Relaxed structures from a DFT study of Pd on Ir's site at the antiphase boundary on (110) in IrAl (Pm-3m)

They can include metastable forms and reference structures, such as a clean host or a free molecule. Learned potentials proposed many of the starting structures, and made any amorphous part.

A guest at one site (Al66Ir65Pd), relaxed in r2SCAN:
132
Lattice="0 8.4674 0 -8.9811 0 0 -1.4968 0.7234 23.4705" pbc="T T T"
Ir -8.978 1.729 0.926
Ir -5.985 1.729 0.926
Ir -2.991 1.729 0.926
Al -7.481 3.845 0.935
Al -4.488 3.845 0.934
Al -1.494 3.845 0.934
Ir -8.978 5.963 0.926
Ir -5.984 5.963 0.927
Ir -2.991 5.962 0.926
Al -7.481 8.079 0.936
Al -4.488 8.079 0.935
Al -1.494 8.079 0.935
Ir -8.979 3.839 3.033
Ir -5.985 3.839 3.033
Ir -2.991 3.838 3.032
Ir -8.979 8.072 3.034
Ir -5.985 8.072 3.034
Ir -2.991 8.073 3.033
Al -7.482 1.72 3.058
Al -4.489 1.72 3.056
Al -1.494 1.72 3.056
Al -7.482 5.955 3.058
Al -4.488 5.955 3.057
Al -1.495 5.955 3.057
Ir -8.98 1.71 5.142
Ir -5.985 1.71 5.142
Ir -2.992 1.71 5.14
Ir -8.98 5.945 5.142
Ir -5.985 5.944 5.142
Ir -2.992 5.945 5.14
Al -7.482 3.826 5.177
Al -4.485 3.828 5.175
Al -1.498 3.828 5.175
Al -7.482 8.06 5.181
Al -4.489 8.06 5.18
Al -1.494 8.06 5.18
Ir -8.984 3.808 7.235
Ir -5.981 3.808 7.235
Ir -2.992 3.81 7.238
Ir -8.978 8.04 7.247
Ir -5.987 8.041 7.246
Ir -2.992 8.04 7.241
Al -7.482 1.693 7.317
Al -4.483 1.695 7.315
Al -1.5 1.695 7.315
Al -7.482 5.93 7.313
Al -4.49 5.929 7.321
Al -1.494 5.929 7.321
Ir -8.99 1.596 9.358
Ir -5.974 1.596 9.358
Ir -2.991 1.583 9.369
Al -7.482 3.725 9.389
Ir -8.966 5.806 9.37
Ir -5.999 5.806 9.37
Ir -2.992 5.816 9.367
Al -4.486 7.968 9.445
Al -1.498 7.968 9.445
Al -4.485 3.735 9.451
Al -1.499 3.735 9.451
Al -7.482 7.987 9.452
Al -9.003 0.438 11.645
Al -5.955 0.437 11.645
Al -2.988 0.45 11.648
Pd -7.479 2.589 11.719
Ir -4.468 2.607 11.745
Ir -1.51 2.607 11.746
Al -9.007 4.701 11.668
Al -5.951 4.702 11.668
Al -2.989 4.688 11.651
Ir -7.478 6.845 11.738
Ir -4.475 6.84 11.746
Ir -1.502 6.84 11.745
Al -8.985 2.495 13.786
Al -5.973 2.495 13.787
Al -2.989 2.492 13.804
Ir -7.479 4.611 13.841
Al -8.974 6.732 13.787
Al -5.984 6.732 13.788
Al -2.988 6.727 13.795
Ir -7.479 8.865 13.845
Ir -4.487 4.614 13.863
Ir -1.49 4.614 13.864
Ir -4.485 8.849 13.861
Ir -1.491 8.849 13.861
Al -8.973 4.598 15.921
Al -5.985 4.598 15.921
Al -2.989 4.598 15.927
Al -8.974 8.831 15.92
Al -5.984 8.831 15.92
Al -2.989 8.829 15.925
Ir -7.479 2.48 15.953
Ir -4.485 2.479 15.964
Ir -1.491 2.479 15.965
Ir -7.479 6.715 15.963
Ir -4.487 6.713 15.961
Ir -1.489 6.713 15.961
Al -8.975 2.47 18.046
Al -5.984 2.47 18.046
Al -2.989 2.47 18.049
Al -8.976 6.704 18.047
Al -5.982 6.704 18.047
Al -2.989 6.704 18.046
Ir -7.479 4.585 18.067
Ir -4.486 4.586 18.069
Ir -1.491 4.586 18.069
Ir -7.479 8.823 18.068
Ir -4.487 8.82 18.069
Ir -1.491 8.82 18.068
Ir -7.48 2.463 20.178
Ir -4.487 2.463 20.176
Ir -1.492 2.463 20.176
Al -8.977 4.58 20.167
Al -5.983 4.58 20.167
Al -2.99 4.58 20.167
Ir -7.48 6.697 20.175
Ir -4.486 6.696 20.176
Ir -1.492 6.696 20.176
Al -8.977 8.814 20.168
Al -5.983 8.814 20.168
Al -2.99 8.814 20.167
Al -8.978 2.457 22.287
Al -5.984 2.458 22.287
Al -2.99 2.457 22.287
Ir -7.481 4.575 22.286
Ir -4.487 4.575 22.286
Ir -1.493 4.574 22.286
Al -8.977 6.691 22.287
Al -5.984 6.691 22.287
Al -2.99 6.691 22.287
Ir -7.481 8.808 22.286
Ir -4.487 8.808 22.286
Ir -1.493 8.808 22.286

A guest at one site (Al66Ir65Pd), relaxed in r2SCAN:
132
Lattice="0 8.4674 0 -8.9811 0 0 -1.4968 0.7234 23.4705" pbc="T T T"
Ir -8.978 1.73 0.926
Ir -5.984 1.73 0.927
Ir -2.991 1.73 0.926
Al -7.481 3.846 0.936
Al -4.487 3.846 0.936
Al -1.494 3.846 0.936
Ir -8.978 5.963 0.927
Ir -5.984 5.963 0.927
Ir -2.991 5.963 0.927
Al -7.481 8.079 0.937
Al -4.487 8.08 0.937
Al -1.494 8.08 0.936
Ir -8.978 3.84 3.033
Ir -5.985 3.84 3.034
Ir -2.991 3.84 3.033
Ir -8.978 8.074 3.033
Ir -5.985 8.074 3.033
Ir -2.991 8.074 3.033
Al -7.481 1.722 3.057
Al -4.488 1.722 3.056
Al -1.494 1.722 3.056
Al -7.481 5.956 3.058
Al -4.488 5.956 3.057
Al -1.494 5.956 3.057
Ir -8.979 1.713 5.139
Ir -5.984 1.713 5.14
Ir -2.991 1.713 5.139
Ir -8.979 5.946 5.14
Ir -5.984 5.947 5.141
Ir -2.991 5.947 5.14
Al -7.482 3.829 5.178
Al -4.487 3.829 5.178
Al -1.495 3.829 5.178
Al -7.482 8.062 5.178
Al -4.488 8.062 5.178
Al -1.494 8.062 5.178
Ir -8.979 3.811 7.239
Ir -5.984 3.811 7.239
Ir -2.991 3.812 7.24
Ir -8.979 8.044 7.239
Ir -5.985 8.044 7.239
Ir -2.991 8.044 7.238
Al -7.482 1.698 7.307
Al -4.486 1.699 7.313
Al -1.496 1.699 7.313
Al -7.482 5.933 7.312
Al -4.487 5.931 7.317
Al -1.495 5.931 7.318
Ir -8.976 1.589 9.353
Ir -5.988 1.588 9.352
Ir -2.991 1.586 9.359
Al -7.482 3.737 9.433
Al -4.487 3.737 9.447
Al -1.496 3.737 9.447
Ir -8.978 5.815 9.359
Ir -5.986 5.814 9.359
Ir -2.992 5.818 9.367
Al -7.482 7.969 9.442
Al -4.484 7.97 9.439
Al -1.498 7.97 9.439
Al -8.994 0.447 11.618
Al -5.965 0.447 11.617
Al -2.989 0.453 11.645
Ir -7.48 2.607 11.741
Ir -4.487 2.601 11.745
Ir -1.491 2.601 11.745
Al -8.985 4.688 11.652
Al -5.974 4.688 11.652
Al -2.989 4.683 11.65
Ir -4.489 6.847 11.745
Ir -1.489 6.848 11.746
Ir -7.48 6.84 11.753
Al -8.993 2.516 13.786
Al -5.966 2.516 13.786
Al -2.989 2.487 13.787
Al -8.986 6.708 13.788
Al -5.974 6.708 13.788
Al -2.989 6.73 13.786
Pd -7.479 8.854 13.849
Ir -7.48 4.611 13.865
Ir -4.48 4.615 13.863
Ir -1.498 4.615 13.863
Ir -4.498 8.847 13.866
Ir -1.48 8.848 13.866
Al -8.977 4.594 15.928
Al -5.982 4.594 15.928
Al -2.989 4.595 15.929
Al -8.985 8.826 15.939
Al -5.974 8.826 15.939
Al -2.989 8.83 15.923
Ir -7.479 2.471 15.953
Ir -4.488 2.475 15.961
Ir -1.49 2.475 15.961
Ir -7.48 6.714 15.957
Ir -4.488 6.714 15.959
Ir -1.491 6.714 15.959
Al -8.976 2.469 18.049
Al -5.984 2.469 18.049
Al -2.989 2.469 18.048
Al -8.976 6.7 18.049
Al -5.983 6.7 18.049
Al -2.989 6.701 18.048
Ir -7.48 4.583 18.077
Ir -4.487 4.584 18.067
Ir -1.491 4.585 18.067
Ir -7.48 8.818 18.065
Ir -4.484 8.817 18.072
Ir -1.494 8.817 18.072
Ir -7.48 2.458 20.178
Ir -4.486 2.462 20.177
Ir -1.493 2.462 20.177
Al -8.977 4.579 20.171
Al -5.983 4.579 20.171
Al -2.99 4.579 20.169
Ir -7.48 6.699 20.178
Ir -4.487 6.695 20.177
Ir -1.492 6.695 20.177
Al -8.977 8.813 20.171
Al -5.983 8.813 20.171
Al -2.99 8.812 20.172
Al -8.977 2.457 22.288
Al -5.984 2.457 22.288
Al -2.99 2.458 22.288
Ir -7.481 4.575 22.286
Ir -4.487 4.574 22.287
Ir -1.493 4.574 22.287
Al -8.978 6.691 22.288
Al -5.984 6.691 22.288
Al -2.99 6.691 22.288
Ir -7.481 8.808 22.29
Ir -4.487 8.808 22.288
Ir -1.493 8.808 22.288

A guest at one site (Al66Ir65Pd), relaxed in r2SCAN:
132
Lattice="0 8.4674 0 -8.9811 0 0 -1.4968 0.7234 23.4705" pbc="T T T"
Ir -8.978 1.73 0.927
Ir -5.984 1.73 0.932
Ir -2.99 1.73 0.927
Al -7.481 3.846 0.937
Al -4.487 3.846 0.937
Al -1.494 3.847 0.936
Ir -8.978 5.964 0.927
Ir -5.984 5.964 0.927
Ir -2.991 5.964 0.927
Al -7.481 8.081 0.937
Al -4.487 8.081 0.937
Al -1.494 8.08 0.936
Ir -8.978 3.842 3.034
Ir -5.985 3.843 3.035
Ir -2.991 3.842 3.034
Ir -8.978 8.076 3.034
Ir -5.984 8.075 3.035
Ir -2.991 8.076 3.034
Al -7.481 1.724 3.059
Al -4.488 1.724 3.059
Al -1.494 1.724 3.058
Al -7.481 5.958 3.058
Al -4.487 5.958 3.058
Al -1.494 5.958 3.057
Ir -8.979 1.716 5.14
Ir -5.985 1.716 5.141
Ir -2.991 1.716 5.14
Ir -8.979 5.95 5.14
Ir -5.984 5.949 5.141
Ir -2.991 5.949 5.14
Al -7.482 3.831 5.18
Al -4.488 3.832 5.179
Al -1.494 3.832 5.179
Al -7.481 8.065 5.179
Al -4.487 8.065 5.179
Al -1.494 8.066 5.179
Ir -8.979 3.813 7.24
Ir -5.985 3.813 7.24
Ir -2.991 3.813 7.24
Ir -8.979 8.048 7.24
Ir -5.984 8.048 7.24
Ir -2.991 8.048 7.24
Al -7.482 1.702 7.315
Al -4.488 1.701 7.316
Al -1.494 1.701 7.315
Al -7.481 5.935 7.312
Al -4.486 5.935 7.314
Al -1.495 5.935 7.315
Ir -8.979 1.585 9.36
Ir -5.986 1.584 9.361
Ir -2.991 1.582 9.362
Al -7.482 3.738 9.446
Al -4.486 3.74 9.443
Al -1.497 3.741 9.442
Ir -8.976 5.818 9.357
Ir -5.985 5.817 9.356
Ir -2.992 5.821 9.361
Al -7.481 7.974 9.437
Al -4.488 7.971 9.446
Al -1.494 7.971 9.447
Al -8.981 0.451 11.649
Al -5.978 0.451 11.649
Al -8.981 4.683 11.644
Al -5.978 4.683 11.643
Al -2.989 4.689 11.649
Al -2.989 0.446 11.65
Ir -7.479 2.608 11.747
Ir -4.479 2.607 11.733
Ir -1.5 2.608 11.732
Ir -7.48 6.838 11.722
Ir -4.489 6.838 11.743
Ir -1.489 6.839 11.744
Al -8.992 2.487 13.765
Al -5.968 2.487 13.766
Al -2.989 2.49 13.784
Al -8.976 6.725 13.78
Al -5.984 6.725 13.779
Al -2.989 6.722 13.784
Ir -7.48 4.617 13.86
Ir -4.489 4.606 13.864
Ir -1.489 4.606 13.864
Ir -7.48 8.841 13.859
Ir -4.486 8.848 13.865
Ir -1.493 8.849 13.865
Pd -7.48 2.474 15.946
Al -8.987 4.61 15.924
Al -5.972 4.609 15.924
Al -2.989 4.589 15.924
Al -8.983 8.813 15.923
Al -5.977 8.813 15.923
Al -2.989 8.83 15.925
Ir -4.494 2.475 15.963
Ir -1.484 2.476 15.963
Ir -7.48 6.708 15.963
Ir -4.482 6.709 15.963
Ir -1.496 6.709 15.963
Al -2.989 2.467 18.046
Al -2.989 6.7 18.049
Al -8.983 2.465 18.057
Al -5.977 2.465 18.058
Ir -7.48 4.581 18.065
Ir -4.488 4.579 18.068
Ir -1.49 4.579 18.068
Al -8.975 6.7 18.053
Al -5.985 6.7 18.053
Ir -7.48 8.815 18.069
Ir -4.488 8.819 18.066
Ir -1.491 8.819 18.066
Ir -7.48 2.461 20.172
Ir -4.486 2.46 20.179
Ir -1.493 2.46 20.179
Al -8.976 4.579 20.171
Al -5.985 4.579 20.171
Al -2.99 4.578 20.169
Ir -7.48 6.693 20.193
Ir -4.487 6.694 20.174
Ir -1.492 6.694 20.174
Al -8.976 8.809 20.171
Al -5.985 8.809 20.171
Al -2.99 8.811 20.169
Al -8.977 2.457 22.29
Al -5.984 2.457 22.29
Al -2.99 2.457 22.29
Ir -7.481 4.568 22.292
Ir -4.487 4.574 22.287
Ir -1.493 4.574 22.287
Al -8.977 6.691 22.29
Al -5.984 6.69 22.29
Al -2.99 6.691 22.288
Ir -7.481 8.814 22.291
Ir -4.487 8.807 22.287
Ir -1.493 8.807 22.287

A guest at one site (Al66Ir65Pd), relaxed in r2SCAN:
132
Lattice="0 8.4674 0 -8.9811 0 0 -1.4968 0.7234 23.4705" pbc="T T T"
Ir -8.977 1.731 0.928
Ir -5.984 1.732 0.925
Ir -2.99 1.731 0.928
Al -1.493 3.847 0.934
Al -7.478 3.85 0.939
Al -4.49 3.85 0.939
Ir -8.979 5.965 0.928
Ir -2.989 5.965 0.927
Al -7.478 8.078 0.94
Al -4.49 8.078 0.939
Al -1.493 8.082 0.934
Ir -5.984 5.963 0.959
Ir -8.979 3.844 3.036
Ir -5.984 3.835 3.045
Ir -2.99 3.844 3.036
Ir -8.979 8.077 3.036
Ir -5.984 8.086 3.044
Ir -2.99 8.077 3.036
Al -7.481 1.726 3.059
Al -4.488 1.726 3.059
Al -1.494 1.726 3.057
Al -7.481 5.96 3.062
Al -4.488 5.96 3.062
Al -1.494 5.96 3.058
Ir -8.979 1.718 5.143
Ir -5.985 1.718 5.15
Ir -2.991 1.718 5.143
Ir -8.979 5.952 5.143
Ir -5.985 5.952 5.145
Ir -2.991 5.952 5.143
Al -7.481 3.833 5.183
Al -4.488 3.833 5.183
Al -1.494 3.834 5.181
Al -7.481 8.068 5.182
Al -4.488 8.068 5.182
Al -1.494 8.067 5.181
Ir -8.979 3.816 7.243
Ir -5.985 3.817 7.245
Ir -2.991 3.816 7.243
Ir -8.979 8.05 7.243
Ir -5.985 8.049 7.245
Ir -2.991 8.05 7.244
Al -7.481 1.704 7.317
Al -4.488 1.704 7.317
Al -1.494 1.704 7.316
Al -7.482 5.938 7.318
Al -4.488 5.938 7.318
Al -1.494 5.938 7.317
Ir -8.978 1.585 9.362
Ir -5.985 1.585 9.363
Ir -2.991 1.586 9.364
Al -7.482 3.741 9.447
Al -4.488 3.741 9.448
Al -1.495 3.741 9.448
Ir -8.98 5.819 9.364
Ir -5.985 5.82 9.365
Ir -2.991 5.819 9.364
Al -7.482 7.975 9.448
Al -4.488 7.975 9.449
Al -1.495 7.975 9.448
Al -8.977 0.449 11.651
Al -5.982 0.449 11.651
Al -2.989 0.449 11.652
Ir -7.479 2.603 11.73
Ir -4.484 2.604 11.736
Ir -1.493 2.604 11.736
Al -8.977 4.682 11.652
Al -5.982 4.682 11.652
Al -2.989 4.683 11.652
Ir -7.48 6.839 11.736
Ir -4.485 6.838 11.737
Ir -1.493 6.838 11.737
Al -8.977 2.487 13.782
Al -5.982 2.487 13.782
Al -2.989 2.486 13.784
Ir -7.48 4.601 13.85
Al -8.977 6.72 13.781
Al -5.983 6.72 13.781
Al -2.989 6.721 13.785
Ir -7.48 8.849 13.849
Ir -4.485 4.608 13.857
Ir -1.493 4.608 13.857
Ir -4.486 8.842 13.857
Ir -1.493 8.842 13.857
Al -8.975 4.593 15.916
Al -5.985 4.593 15.916
Al -2.989 4.59 15.922
Ir -7.48 6.708 15.93
Al -8.975 8.823 15.917
Al -5.984 8.823 15.917
Al -2.989 8.824 15.922
Ir -7.48 2.473 15.959
Ir -4.485 2.473 15.957
Ir -1.493 2.473 15.957
Ir -4.485 6.707 15.959
Ir -1.493 6.706 15.959
Al -8.978 2.465 18.038
Al -5.982 2.465 18.038
Al -2.99 2.464 18.049
Al -8.974 6.699 18.036
Al -5.986 6.699 18.036
Al -2.99 6.698 18.046
Ir -7.48 4.594 18.053
Ir -4.489 4.579 18.067
Ir -1.491 4.579 18.068
Ir -7.48 8.801 18.055
Ir -4.488 8.816 18.068
Ir -1.491 8.815 18.068
Pd -7.48 2.459 20.166
Ir -4.491 2.46 20.176
Ir -1.489 2.46 20.176
Al -8.977 4.583 20.166
Al -5.984 4.583 20.166
Al -2.99 4.572 20.167
Ir -7.48 6.693 20.175
Ir -4.486 6.693 20.176
Ir -1.493 6.693 20.176
Al -8.976 8.805 20.167
Al -5.985 8.805 20.167
Al -2.99 8.816 20.167
Al -8.976 2.456 22.289
Al -5.985 2.456 22.289
Al -2.99 2.457 22.282
Ir -7.48 4.585 22.297
Ir -4.489 4.573 22.287
Ir -1.491 4.573 22.287
Al -8.973 6.691 22.296
Al -5.988 6.691 22.296
Al -2.99 6.691 22.286
Ir -7.48 8.795 22.3
Ir -4.489 8.809 22.286
Ir -1.491 8.809 22.286

A guest at one site (Al66Ir65Pd), relaxed in r2SCAN:
132
Lattice="0 8.4674 0 -8.9811 0 0 -1.4968 0.7234 23.4705" pbc="T T T"
Ir -8.976 1.731 0.927
Ir -5.984 1.745 0.94
Ir -2.992 1.73 0.927
Al -7.477 3.847 0.945
Al -4.491 3.848 0.945
Al -1.493 3.848 0.934
Ir -8.976 5.966 0.927
Ir -5.984 5.95 0.942
Ir -2.992 5.966 0.926
Al -7.48 8.081 0.938
Al -4.489 8.081 0.939
Al -1.494 8.082 0.93
Ir -8.979 3.844 3.036
Ir -2.99 3.844 3.035
Ir -8.978 8.078 3.036
Ir -5.984 8.078 3.034
Ir -2.991 8.078 3.036
Al -7.479 1.729 3.061
Al -4.49 1.729 3.061
Al -1.494 1.726 3.056
Ir -5.984 3.842 3.067
Al -7.479 5.957 3.062
Al -4.49 5.957 3.062
Al -1.494 5.961 3.056
Ir -8.979 1.718 5.144
Ir -2.991 1.718 5.144
Ir -8.979 5.952 5.144
Ir -2.99 5.952 5.144
Ir -5.985 1.71 5.153
Al -7.481 3.834 5.185
Al -4.488 3.834 5.185
Al -1.494 3.834 5.181
Ir -5.985 5.96 5.152
Al -7.481 8.068 5.183
Al -4.488 8.068 5.182
Al -1.494 8.068 5.18
Ir -8.979 3.817 7.244
Ir -5.985 3.817 7.246
Ir -2.991 3.817 7.244
Ir -8.979 8.05 7.244
Ir -2.991 8.05 7.244
Al -7.481 1.704 7.319
Al -4.488 1.704 7.319
Al -1.494 1.704 7.317
Al -7.481 5.939 7.318
Al -4.488 5.939 7.318
Al -1.494 5.938 7.316
Ir -5.985 8.05 7.251
Ir -8.979 1.586 9.365
Ir -5.985 1.587 9.367
Ir -2.99 1.586 9.365
Al -7.482 3.742 9.448
Al -4.488 3.741 9.449
Al -1.495 3.742 9.449
Ir -8.98 5.82 9.364
Ir -5.985 5.819 9.366
Ir -2.991 5.82 9.365
Al -7.482 7.975 9.449
Al -4.488 7.976 9.449
Al -1.495 7.975 9.449
Al -8.976 0.449 11.652
Al -5.982 0.449 11.653
Al -2.989 0.449 11.653
Ir -7.479 2.605 11.736
Ir -4.485 2.605 11.738
Ir -1.492 2.605 11.737
Al -8.976 4.683 11.652
Al -5.982 4.683 11.653
Al -2.989 4.683 11.653
Ir -7.48 6.837 11.735
Ir -4.485 6.838 11.737
Ir -1.493 6.838 11.737
Al -8.977 2.485 13.784
Al -5.983 2.485 13.784
Al -2.989 2.486 13.785
Al -8.977 6.72 13.783
Al -5.983 6.721 13.783
Al -2.989 6.72 13.785
Ir -7.48 4.608 13.855
Ir -4.485 4.608 13.857
Ir -1.492 4.608 13.857
Ir -7.48 8.841 13.851
Ir -4.485 8.841 13.857
Ir -1.492 8.842 13.857
Ir -7.48 2.465 15.95
Al -8.976 4.59 15.917
Al -5.983 4.59 15.917
Al -2.989 4.59 15.921
Ir -7.48 6.714 15.949
Al -8.977 8.824 15.919
Al -5.983 8.824 15.919
Al -2.989 8.824 15.921
Ir -4.485 2.472 15.958
Ir -1.493 2.472 15.958
Ir -4.486 6.706 15.958
Ir -1.493 6.706 15.958
Al -8.974 2.467 18.04
Al -5.986 2.467 18.04
Al -2.99 2.464 18.046
Ir -7.48 4.582 18.034
Al -8.975 6.696 18.04
Al -5.985 6.696 18.04
Al -2.99 6.698 18.046
Ir -4.485 4.58 18.066
Ir -1.494 4.58 18.066
Ir -7.48 8.814 18.068
Ir -4.486 8.814 18.066
Ir -1.493 8.814 18.066
Ir -7.48 2.474 20.16
Ir -4.489 2.458 20.175
Ir -1.491 2.458 20.175
Al -8.973 4.577 20.157
Al -5.988 4.577 20.157
Al -2.99 4.577 20.168
Ir -7.481 6.679 20.162
Ir -4.489 6.694 20.175
Ir -1.491 6.694 20.175
Al -8.976 8.811 20.163
Al -5.985 8.811 20.163
Al -2.99 8.81 20.172
Al -8.975 2.461 22.285
Al -5.986 2.461 22.285
Al -2.99 2.452 22.286
Ir -7.481 4.574 22.286
Ir -4.487 4.574 22.286
Ir -1.493 4.574 22.286
Al -8.975 6.687 22.287
Al -5.986 6.687 22.287
Al -2.99 6.696 22.286
Pd -7.481 8.808 22.286
Ir -4.49 8.808 22.286
Ir -1.49 8.807 22.286
